Relaxed crystal structures

Ni5Sn (C2/m), relaxed in r2SCAN:
{"group": "C2/m", "cell": {"a": 7.985, "b": 3.63, "c": 5.163, "beta": 107.4}, "sites": [["Ni", "2a", 0, 0, 0], ["Ni", "4i", 0.3273, 0, 0.1513], ["Ni", "4i", 0.3355, 0, 0.6839], ["Sn", "2c", 0, 0, 0.5]]}

Ni3Pb2Sn (P-3m1), relaxed in r2SCAN:
{"group": "P-3m1", "cell": {"a": 5.238, "c": 10.102}, "sites": [["Ni", "6i", 0.1626, 0.8374, 0.1068], ["Sn", "2d", "2/3", "1/3", 0.1048], ["Pb", "2c", 0, 0, 0.3397], ["Pb", "2d", "1/3", "2/3", 0.3348]]}

Ni3SnBi2 (P63/mmc), relaxed in r2SCAN:
{"group": "P6_3/mmc", "cell": {"a": 4.121, "c": 16.676}, "sites": [["Ni", "4e", 0, 0, 0.1732], ["Ni", "2c", "1/3", "2/3", 0.25], ["Sn", "2d", "1/3", "2/3", 0.75], ["Bi", "4f", "1/3", "2/3", 0.0904]]}

Ni3Cd2Sn (Fmm2), relaxed in r2SCAN:
{"group": "Fmm2", "cell": {"a": 5.153, "b": 25.654, "c": 8.894}, "sites": [["Ni", "4a", 0, 0, 0], ["Ni", "8c", 0, 0.0828, 0.3233], ["Ni", "8d", 0.2397, 0, 0.2397], ["Ni", "16e", 0.2451, 0.0837, 0.078], ["Cd", "8c", 0, 0.1705, 0.4954], ["Cd", "8c", 0, 0.1728, 0.1589], ["Cd", "8c", 0, 0.2217, 0.8313], ["Sn", "4a", 0, 0, 0.4939], ["Sn", "8c", 0, 0.0845, 0.8264]]}

Ni3Hg2Sn (Fmm2), relaxed in r2SCAN:
{"group": "Fmm2", "cell": {"a": 5.232, "b": 26.135, "c": 8.946}, "sites": [["Ni", "4a", 0, 0, 0], ["Ni", "8c", 0, 0.0816, 0.3212], ["Ni", "8d", 0.2363, 0, 0.2376], ["Ni", "16e", 0.2441, 0.0815, 0.0759], ["Hg", "8c", 0, 0.1665, 0.495], ["Hg", "8c", 0, 0.1701, 0.1538], ["Hg", "8c", 0, 0.2208, 0.8261], ["Sn", "4a", 0, 0, 0.4922], ["Sn", "8c", 0, 0.0806, 0.8239]]}

Ni6Cd2TlSn2 (P-3m1), relaxed in r2SCAN:
{"group": "P-3m1", "cell": {"a": 5.185, "c": 15.433}, "sites": [["Ni", "6i", 0.1596, 0.8404, 0.0689], ["Sn", "2d", "2/3", "1/3", 0.068], ["Ni", "6i", 0.8368, 0.1632, 0.2062], ["Sn", "2d", "1/3", "2/3", 0.2085], ["Cd", "2c", 0, 0, 0.3532], ["Cd", "2d", "2/3", "1/3", 0.349], ["Tl", "2d", "1/3", "2/3", 0.4463]]}

Ni17Cd6Sn3 (P-3), relaxed in r2SCAN:
{"group": "P-3", "cell": {"a": 5.151, "c": 15.616}, "sites": [["Sn", "1a", 0, 0, 0], ["Ni", "3e", 0.5, 0, 0], ["Sn", "2d", "1/3", "2/3", 0.1368], ["Ni", "6g", 0.8324, 0.1743, 0.1378], ["Ni", "2d", "2/3", "1/3", 0.2706], ["Ni", "6g", 0.141, 0.8212, 0.2672], ["Cd", "6g", 0.3423, 0.0072, 0.4161]]}

Ni6Cd3Sn2 (C2/m), relaxed in r2SCAN:
{"group": "C2/m", "cell": {"a": 8.937, "b": 5.173, "c": 14.98, "beta": 95.06}, "sites": [["Ni", "4i", 0.851, 0, 0.0713], ["Ni", "8j", 0.0907, 0.2403, 0.0714], ["Sn", "4i", 0.3441, 0, 0.0707], ["Ni", "4i", 0.1945, 0, 0.213], ["Ni", "8j", 0.9502, 0.2448, 0.2142], ["Sn", "4i", 0.6989, 0, 0.2165], ["Cd", "4i", 0.0526, 0, 0.3677], ["Cd", "4i", 0.3886, 0, 0.3629], ["Cd", "4i", 0.7304, 0, 0.4523]]}

Ni3Cd2Sn (P6/mmm), relaxed in r2SCAN:
{"group": "P6/mmm", "cell": {"a": 5.102, "c": 4.475}, "sites": [["Ni", "3f", 0.5, 0, 0], ["Sn", "1a", 0, 0, 0], ["Cd", "2d", "1/3", "2/3", 0.5]]}

Ni3Cd2Sn (Cm), relaxed in r2SCAN:
{"group": "Cm", "cell": {"a": 8.98, "b": 5.134, "c": 13.8, "beta": 104}, "sites": [["Sn", "2a", 0.3333, 0, 0], ["Ni", "2a", 0.8416, 0, 0.0047], ["Ni", "4b", 0.0811, 0.2407, 0.0034], ["Ni", "2a", 0.225, 0, 0.1609], ["Ni", "2a", 0.1041, 0, 0.8433], ["Ni", "4b", 0.9778, 0.2507, 0.1623], ["Ni", "4b", 0.8619, 0.2408, 0.8431], ["Sn", "2a", 0.7291, 0, 0.1664], ["Sn", "2a", 0.6082, 0, 0.8399], ["Cd", "2a", 0.1224, 0, 0.323], ["Cd", "2a", 0.8804, 0, 0.6709], ["Cd", "2a", 0.4542, 0, 0.332], ["Cd", "2a", 0.2161, 0, 0.6839], ["Cd", "2a", 0.3471, 0, 0.517], ["Cd", "2a", -0.0067, 0, 0.489]]}

Ni6Cd2TlSn2 (R-3m), relaxed in r2SCAN:
{"group": "R-3m", "cell": {"a": 5.145, "c": 46.789}, "sites": [["Tl", "6c", 0, 0, 0.3335], ["Sn", "6c", 0, 0, 0.0513], ["Ni", "18h", 0.5006, 0.4994, 0.0483], ["Cd", "6c", 0, 0, 0.4295], ["Cd", "6c", 0, 0, 0.7634], ["Sn", "6c", 0, 0, 0.142], ["Ni", "18h", 0.4973, 0.5027, 0.1441]]}
